Relaxed structures from a DFT study of one Mn atom on free-standing monolayer 1H-WSe2 with two neighbouring Se vacancies in the upper face

They can include metastable forms and reference structures, such as a clean host or a free molecule. Learned potentials proposed many of the starting structures, and made any amorphous part.

A slab (MnSe52W27, net moment 1 μB), relaxed in r2SCAN+rVV10:
80
Lattice="14.8463 8.5715 0 -14.8463 8.5715 0 0 0 17" pbc="T T F"
Se -0.843 1.5 6.638
Se 12.368 7.158 6.849
Se 0.804 15.726 6.774
Se 2.447 1.481 6.89
Se -2.497 4.311 6.911
Se 0.839 4.301 6.922
Se -10.706 7.159 6.914
Se 10.725 10.04 6.92
Se -0.839 12.866 6.926
Se 2.499 12.854 6.91
Se -5.779 4.311 6.983
Se 4.128 4.288 7.023
Se 7.421 4.307 7.04
Se 5.782 7.149 7.035
Se -7.429 7.179 7.007
Se -4.136 7.18 7.002
Se -0.83 7.185 6.971
Se 2.483 7.155 7.003
Se 9.084 7.166 7.006
Se -9.099 10.036 7.026
Se -5.787 10.035 7.036
Se -2.484 10.034 7.008
Se 0.822 10.019 6.989
Se 4.135 10.003 7.004
Se 7.433 10.009 7.003
Se -4.122 12.888 7.014
Se 5.792 12.865 6.981
W 14.039 8.259 8.352
W -2.352 2.343 8.481
W 0.67 2.31 8.474
W -12.465 8.1 8.485
W 0.83 13.873 8.516
W -4.117 5.245 8.635
W -0.83 5.231 8.582
W 10.813 8.145 8.596
W -0.817 11 8.647
W 2.473 10.988 8.637
W 9.104 10.977 8.64
W 4.105 13.837 8.598
W -2.418 13.894 8.611
W 4.043 2.368 8.664
W 2.457 5.231 8.651
W 5.766 5.246 8.703
W -7.423 5.261 8.656
W 9.091 5.275 8.685
W -9.114 8.113 8.653
W -5.781 8.118 8.684
W -2.472 8.117 8.662
W 0.821 8.108 8.653
W 4.121 8.108 8.683
W 7.448 8.12 8.683
W -7.444 10.975 8.703
W -4.116 10.99 8.687
W 5.784 10.971 8.663
Se 2.191 1.327 10.24
Se -2.415 4.196 10.225
Se 0.748 4.169 10.222
Se -10.863 7.171 10.243
Se 12.618 7.321 10.228
Se 10.88 10.038 10.234
Se -5.756 4.302 10.313
Se 4.073 4.267 10.34
Se -4.111 7.139 10.325
Se -0.825 7.114 10.295
Se 2.451 7.134 10.328
Se -7.459 7.162 10.328
Se 9.167 7.208 10.312
Se -9.144 10.002 10.336
Se -2.451 10.035 10.33
Se 0.828 10.031 10.309
Se 4.115 10.039 10.325
Se 7.461 10.035 10.329
Se -4.057 12.936 10.318
Se 5.747 12.897 10.3
Se -0.766 12.983 10.273
Se 2.436 12.952 10.256
Mn 0.648 15.852 10.282
Se 7.434 4.316 10.362
Se 5.783 7.168 10.351
Se -5.773 10.026 10.355

A slab (MnSe52W27, net moment 3 μB), relaxed in r2SCAN+rVV10:
80
Lattice="14.8463 8.5715 0 -14.8463 8.5715 0 0 0 17" pbc="T T F"
Mn 12.157 8.971 5.795
Se -0.851 1.454 7.474
Se 0.826 15.655 7.511
Se -2.498 4.328 7.726
Se -12.385 9.975 7.742
Se -2.403 15.714 7.719
Se -5.794 4.306 7.82
Se 0.85 4.275 7.761
Se 9.093 7.135 7.836
Se -10.721 7.151 7.761
Se -4.138 7.166 7.846
Se -0.82 7.165 7.814
Se 0.832 9.983 7.833
Se 4.132 9.974 7.85
Se 7.414 9.985 7.84
Se 10.694 10.038 7.757
Se -0.796 12.826 7.771
Se 2.48 12.818 7.754
Se 5.787 12.842 7.818
Se -4.105 12.856 7.848
Se 4.131 4.251 7.873
Se 2.491 7.125 7.85
Se 5.785 7.118 7.883
Se -7.434 7.163 7.851
Se -9.095 10.012 7.875
Se -5.785 10.013 7.885
Se -2.477 10.006 7.85
Se -7.417 12.851 7.892
W 14.224 8.213 9.18
W 0.663 2.264 9.308
W -2.364 2.38 9.293
W -12.537 7.979 9.317
W 0.87 13.911 9.331
W -0.827 5.206 9.415
W 10.818 8.131 9.417
W -2.385 13.843 9.443
W 4.098 13.816 9.43
W -7.433 5.244 9.497
W -4.117 5.225 9.469
W 2.46 5.2 9.496
W -9.118 8.092 9.5
W -5.783 8.095 9.531
W -2.468 8.094 9.504
W 0.831 8.081 9.5
W 4.126 8.082 9.531
W 7.46 8.095 9.519
W -10.805 10.899 9.509
W 5.777 10.949 9.505
W -4.106 10.969 9.529
W -0.801 10.962 9.489
W 2.472 10.958 9.486
W 9.077 10.969 9.477
W -5.731 13.823 9.525
W 5.769 5.215 9.55
W -7.441 10.948 9.553
Se -12.694 9.805 11.048
Se 10.882 10.03 11.046
Se -2.15 15.893 10.979
Se 0.748 4.122 11.057
Se -2.412 4.182 11.066
Se -10.894 7.143 11.075
Se -0.819 7.083 11.135
Se 9.196 7.191 11.143
Se 5.734 12.879 11.14
Se -0.718 12.971 11.086
Se 2.426 12.951 11.089
Se 4.069 4.227 11.186
Se -5.762 4.283 11.151
Se -7.466 7.139 11.175
Se -4.109 7.114 11.165
Se 2.458 7.102 11.176
Se 5.796 7.141 11.194
Se -9.149 9.974 11.188
Se -5.764 10.004 11.201
Se -2.442 10.012 11.175
Se 0.833 10.003 11.161
Se 4.116 10.016 11.173
Se 7.458 10.012 11.169
Se -7.396 12.866 11.205
Se -4.026 12.919 11.159

A slab (MnSe52W27, net moment 5 μB), relaxed in r2SCAN+rVV10:
80
Lattice="14.8463 8.5715 0 -14.8463 8.5715 0 0 0 17" pbc="T T F"
Mn 0.943 0.547 5.781
Se -0.92 1.451 7.485
Se 0.794 15.626 7.487
Se 12.402 7.163 7.715
Se 2.454 1.418 7.762
Se -5.794 4.296 7.839
Se -2.524 4.323 7.754
Se 0.824 4.288 7.753
Se -10.722 7.144 7.752
Se -0.839 7.171 7.824
Se 0.821 9.981 7.84
Se 10.7 10.029 7.779
Se -0.811 12.827 7.781
Se 2.48 12.799 7.755
Se 5.789 12.834 7.824
Se 4.128 4.265 7.879
Se 7.427 4.29 7.906
Se 2.482 7.124 7.862
Se 5.784 7.123 7.897
Se 9.093 7.149 7.863
Se -7.438 7.162 7.862
Se -4.15 7.172 7.859
Se -9.09 10.017 7.88
Se -5.787 10.023 7.897
Se -2.489 10.013 7.861
Se 4.134 9.967 7.859
Se 7.425 9.983 7.861
Se -4.11 12.875 7.863
W 14.193 8.199 9.174
W 0.607 2.299 9.301
W -2.376 2.383 9.333
W -12.551 7.948 9.302
W 0.876 13.899 9.334
W -0.843 5.213 9.427
W 10.819 8.145 9.445
W 4.092 13.809 9.427
W -2.385 13.872 9.445
W 4.053 2.342 9.517
W -7.44 5.242 9.508
W -4.132 5.237 9.49
W 2.442 5.19 9.501
W 9.107 5.26 9.544
W -9.132 8.095 9.501
W -5.792 8.104 9.542
W -2.48 8.102 9.518
W 0.818 8.082 9.509
W 4.12 8.078 9.542
W 7.452 8.095 9.542
W 2.468 10.949 9.491
W 5.775 10.947 9.518
W -4.111 10.98 9.542
W -0.81 10.964 9.498
W 9.088 10.963 9.497
W 5.76 5.221 9.563
W -7.447 10.953 9.563
Se 2.133 1.232 11.012
Se 12.702 7.336 10.998
Se 0.725 4.122 11.068
Se -2.427 4.2 11.089
Se -10.915 7.14 11.07
Se -0.831 7.09 11.147
Se 10.88 10.034 11.087
Se 2.423 12.944 11.09
Se 5.723 12.881 11.147
Se -0.718 12.98 11.087
Se 4.056 4.228 11.195
Se -5.772 4.288 11.168
Se 7.44 4.298 11.219
Se -7.48 7.144 11.18
Se -4.122 7.127 11.183
Se 2.445 7.096 11.18
Se 5.784 7.141 11.213
Se 9.187 7.194 11.167
Se -9.158 9.974 11.196
Se -5.771 10.013 11.213
Se -2.45 10.021 11.187
Se 0.826 10.003 11.169
Se 4.11 10.013 11.183
Se 7.452 10.014 11.187
Se -4.024 12.934 11.168

A slab (MnSe52W27, net moment 1 μB), relaxed in r2SCAN+rVV10:
80
Lattice="14.8463 8.5715 0 -14.8463 8.5715 0 0 0 17" pbc="T T F"
Se -0.86 1.566 6.631
Se 12.305 7.117 6.844
Se 2.412 1.461 6.939
Se 0.828 4.316 6.929
Se -2.529 4.367 6.879
Se -10.728 7.137 6.931
Se 10.681 10.053 6.881
Se -0.869 12.825 6.936
Se 2.531 12.808 6.878
Se -5.804 4.322 6.969
Se 4.113 4.273 7.029
Se 7.411 4.291 7.048
Se 2.466 7.135 7.005
Se 5.761 7.124 7.022
Se 9.039 7.146 6.973
Se -7.443 7.179 7.011
Se -4.159 7.193 7.003
Se -0.85 7.19 6.973
Se -9.114 10.019 7.038
Se -5.797 10.034 7.047
Se -2.496 10.024 7.029
Se 0.809 9.998 6.998
Se 4.134 9.965 6.989
Se 7.408 9.998 6.98
Se -4.125 12.874 7.023
Se 5.78 12.857 6.985
Se 0.697 15.739 6.979
Mn 13.752 8.43 8.2
W -2.388 2.423 8.437
W 0.635 2.373 8.498
W 10.737 8.158 8.549
W 0.847 13.692 8.543
W -0.855 5.241 8.582
W -4.141 5.255 8.628
W -12.409 8.107 8.569
W 2.487 10.941 8.631
W 9.076 10.98 8.613
W -2.421 13.835 8.645
W 4.095 13.81 8.609
W 4.035 2.366 8.677
W 2.44 5.22 8.662
W 5.751 5.236 8.703
W -7.435 5.258 8.654
W 9.086 5.273 8.683
W -9.122 8.094 8.665
W -5.797 8.116 8.693
W -2.492 8.108 8.672
W 0.808 8.091 8.658
W 4.113 8.083 8.679
W 7.423 8.106 8.664
W 5.771 10.947 8.652
W -7.456 10.963 8.713
W -4.13 10.987 8.704
W -0.823 10.98 8.673
W 0.29 15.795 9.764
Se -2.442 4.211 10.225
Se 12.56 7.357 10.166
Se 10.859 10.057 10.189
Se 2.189 1.373 10.271
Se 0.711 4.194 10.251
Se -5.773 4.291 10.303
Se -10.838 7.138 10.288
Se -7.467 7.15 10.338
Se -4.133 7.131 10.332
Se -0.842 7.11 10.303
Se 2.441 7.12 10.334
Se 5.775 7.155 10.348
Se 9.141 7.215 10.296
Se -9.154 9.99 10.347
Se -2.467 10.017 10.348
Se 0.835 10.003 10.316
Se 4.121 10.003 10.324
Se 7.451 10.024 10.311
Se -4.082 12.931 10.342
Se 2.468 12.867 10.282
Se 5.746 12.871 10.296
Se 4.064 4.262 10.35
Se 7.425 4.312 10.361
Se -5.789 10.02 10.369
Se -0.787 12.933 10.357

A slab (MnSe52W27, net moment 1 μB), relaxed in r2SCAN+rVV10:
80
Lattice="14.8463 8.5715 0 -14.8463 8.5715 0 0 0 17" pbc="T T F"
Se 0.856 15.674 6.637
Se -0.849 1.415 6.774
Se 12.361 7.142 6.85
Se -2.487 4.321 6.909
Se 0.824 4.302 6.914
Se -10.724 7.158 6.921
Se -12.363 9.962 6.889
Se 10.699 9.994 6.925
Se 2.461 12.836 6.912
Se -0.812 12.851 6.921
Se -5.781 4.284 6.989
Se 4.12 4.257 7.026
Se 7.417 4.284 7.041
Se 2.48 7.131 7.008
Se 5.775 7.125 7.037
Se 9.078 7.141 7.015
Se -7.431 7.155 7.003
Se -4.139 7.163 7.004
Se -0.832 7.166 6.981
Se -9.091 10.013 7.023
Se -5.787 10.016 7.035
Se -2.485 10.016 7.003
Se 0.821 9.994 6.983
Se 4.127 9.982 7.003
Se 7.424 9.986 7.009
Se 5.784 12.842 6.971
Se -4.121 12.866 7.007
W -0.696 16.611 8.353
W 0.758 2.309 8.486
W -2.44 2.366 8.514
W -12.532 8.007 8.472
W 0.829 13.946 8.481
W -4.117 5.231 8.637
W -0.833 5.219 8.597
W 10.802 8.113 8.611
W 9.096 10.946 8.647
W -0.81 10.978 8.641
W 2.46 10.966 8.635
W 4.092 13.82 8.582
W -2.409 13.874 8.596
W -7.436 5.239 8.653
W 2.447 5.203 8.652
W 5.76 5.22 8.704
W -9.111 8.095 8.651
W -5.787 8.097 8.683
W -2.476 8.106 8.663
W 0.821 8.095 8.656
W 4.117 8.088 8.685
W 7.437 8.094 8.687
W -10.796 10.9 8.663
W -7.444 10.953 8.703
W -4.114 10.972 8.684
W 5.771 10.954 8.662
W -5.755 13.818 8.686
Se 0.756 4.16 10.243
Se -10.885 7.146 10.222
Se -12.626 9.816 10.239
Se -0.736 12.986 10.235
Se 2.404 12.965 10.225
Se -2.219 15.85 10.229
Mn -0.82 1.221 10.283
Se -2.434 4.217 10.255
Se 4.067 4.234 10.336
Se -5.767 4.284 10.308
Se -7.465 7.138 10.328
Se -4.118 7.127 10.325
Se -0.827 7.111 10.3
Se 2.45 7.112 10.328
Se 9.153 7.173 10.318
Se -9.138 9.976 10.339
Se -2.448 10.026 10.329
Se 0.825 10.018 10.314
Se 4.104 10.024 10.325
Se 7.443 10.014 10.33
Se 10.839 10 10.273
Se -4.043 12.917 10.313
Se 5.726 12.883 10.295
Se 7.432 4.291 10.363
Se 5.774 7.142 10.356
Se -5.771 10.006 10.351

A slab (MnSe52W27, net moment 5 μB), relaxed in r2SCAN+rVV10:
80
Lattice="14.8463 8.5715 0 -14.8463 8.5715 0 0 0 17" pbc="T T F"
Mn 13.945 8.061 5.805
Se -0.888 1.515 7.468
Se 0.86 15.633 7.47
Se 2.454 1.423 7.718
Se -2.521 4.336 7.724
Se 0.837 4.287 7.747
Se -10.719 7.163 7.745
Se 12.373 7.153 7.7
Se 10.685 10.038 7.734
Se -0.814 12.822 7.738
Se 2.485 12.806 7.728
Se -5.797 4.305 7.814
Se 2.481 7.13 7.84
Se -7.437 7.168 7.84
Se -4.15 7.176 7.836
Se -0.835 7.168 7.805
Se 9.076 7.153 7.834
Se -2.492 10.011 7.835
Se 0.822 9.983 7.816
Se 4.13 9.974 7.837
Se 7.414 9.991 7.834
Se 5.783 12.847 7.804
Se -4.12 12.868 7.835
Se 4.122 4.263 7.861
Se 7.42 4.292 7.882
Se 5.775 7.125 7.874
Se -9.099 10.022 7.861
Se -5.794 10.024 7.874
W 14.216 8.219 9.133
W 0.653 2.275 9.289
W -2.401 2.381 9.291
W -12.549 8.004 9.29
W 0.858 13.894 9.296
W -0.84 5.211 9.408
W 10.8 8.162 9.413
W 4.087 13.822 9.408
W -2.385 13.859 9.415
W 4.034 2.337 9.493
W -7.441 5.25 9.486
W -4.131 5.24 9.465
W 2.448 5.204 9.485
W 5.759 5.224 9.542
W 9.105 5.265 9.516
W -9.122 8.101 9.485
W -5.792 8.106 9.521
W -2.48 8.103 9.494
W 0.818 8.086 9.488
W 4.116 8.086 9.522
W 7.443 8.102 9.515
W -7.449 10.959 9.542
W -4.115 10.98 9.516
W -0.812 10.969 9.468
W 2.465 10.959 9.467
W 5.77 10.956 9.494
W 9.085 10.967 9.466
Se 12.703 7.344 10.947
Se 2.145 1.242 11.026
Se 0.734 4.124 11.046
Se -10.91 7.155 11.049
Se -2.429 4.194 11.06
Se -5.772 4.29 11.141
Se -0.831 7.091 11.125
Se 9.182 7.201 11.139
Se 0.822 10.012 11.143
Se 10.871 10.038 11.058
Se -4.026 12.936 11.139
Se 5.72 12.89 11.125
Se -0.724 12.983 11.06
Se 2.412 12.956 11.062
Se 4.058 4.232 11.174
Se 7.441 4.304 11.195
Se -7.475 7.147 11.164
Se -4.12 7.128 11.16
Se 2.444 7.107 11.165
Se 5.781 7.147 11.19
Se -9.159 9.982 11.174
Se -5.773 10.017 11.19
Se -2.45 10.025 11.16
Se 4.106 10.023 11.16
Se 7.449 10.021 11.159
